Relaxed structures from a DFT study of atomic N adsorbed on a free monolayer of WS2

They can include metastable forms and reference structures, such as a clean host or a free molecule. Learned potentials proposed many of the starting structures, and made any amorphous part.

A slab (NS32W16, net moment 1 μB), relaxed in r2SCAN+rVV10 with the first atom held:
49
Lattice="12.6823 0 0 -6.3411 10.9832 0 0 0 20" pbc="T T F"
S 1.585 0.915 5
S 7.938 0.862 4.912
S 11.14 0.89 4.943
S 3.227 3.615 4.935
S 6.393 3.608 4.896
S 9.563 3.621 4.943
S 1.625 6.39 4.935
S 4.825 6.387 4.888
S 8.002 6.383 4.924
S 3.203 9.134 4.896
S 6.41 9.14 4.924
S 4.756 0.87 4.956
S -1.534 6.317 5
S -3.134 9.114 4.962
S 0.012 9.087 4.956
S 0.084 3.65 5.097
W 3.2 1.812 6.539
W 6.367 1.787 6.482
W 9.513 1.771 6.488
W 7.951 4.537 6.473
W 4.835 4.553 6.457
W -3.12 7.279 6.525
W 0.051 7.266 6.538
W 3.242 7.313 6.457
W 6.4 7.296 6.469
W -4.716 10.044 6.525
W -1.557 10.024 6.521
W 1.612 10.023 6.482
W 4.785 10.019 6.473
W -0.051 1.79 6.579
W -1.594 4.463 6.579
W 1.759 4.617 6.556
S 7.936 0.861 8.049
N -0.632 3.236 8.038
S 6.385 3.626 8.033
S 4.827 6.389 8.022
S 7.957 6.364 8.049
S 3.213 9.119 8.033
S 6.371 9.111 8.049
S 11.051 0.8 8.07
S 1.591 0.9 8.106
S 4.798 0.879 8.074
S 9.441 3.59 8.07
S 3.345 3.65 8.075
S -1.544 6.33 8.106
S 1.714 6.474 8.075
S -3.136 9.113 8.09
S 0.042 9.117 8.074
S 0.659 3.982 8.607

A slab (NS32W16, net moment 1 μB), relaxed in r2SCAN+rVV10 with the first atom held:
49
Lattice="12.6823 0 0 -6.3411 10.9832 0 0 0 20" pbc="T T F"
S 1.585 0.915 5
S 0.006 3.67 4.936
S 4.756 0.923 5.023
S 7.923 0.919 5.024
S 11.095 0.914 5.007
S 3.164 3.676 5.019
S 6.337 3.67 5.031
S 9.503 3.669 5.006
S -1.591 6.418 4.999
S 1.59 6.404 5.02
S 4.751 6.411 5.034
S 7.92 6.412 5.027
S -3.174 9.158 5.023
S 0.001 9.159 5.023
S 3.171 9.155 5.032
S 6.336 9.155 5.028
W 0.005 1.871 6.532
W -1.554 4.57 6.53
W 3.157 1.839 6.575
W 6.34 1.838 6.589
W 9.518 1.841 6.574
W 1.545 4.559 6.562
W 4.747 4.58 6.592
W 7.933 4.582 6.586
W -3.168 7.321 6.581
W -0.005 7.317 6.576
W 3.163 7.323 6.593
W 6.338 7.327 6.593
W -4.761 10.081 6.581
W -1.589 10.073 6.584
W 1.585 10.073 6.59
W 4.758 10.081 6.588
N -0.039 3.647 7.703
S 4.744 0.923 8.144
S 7.934 0.927 8.146
S 1.554 0.955 8.127
S 11.123 0.961 8.131
S 3.133 3.663 8.141
S 9.559 3.672 8.13
S -1.573 6.369 8.126
S 1.561 6.384 8.142
S 7.932 6.41 8.15
S -0.005 9.148 8.144
S -3.175 9.157 8.144
S 6.343 3.668 8.152
S 4.749 6.409 8.156
S 3.171 9.161 8.153
S 6.341 9.166 8.151
S 0.028 3.685 9.373
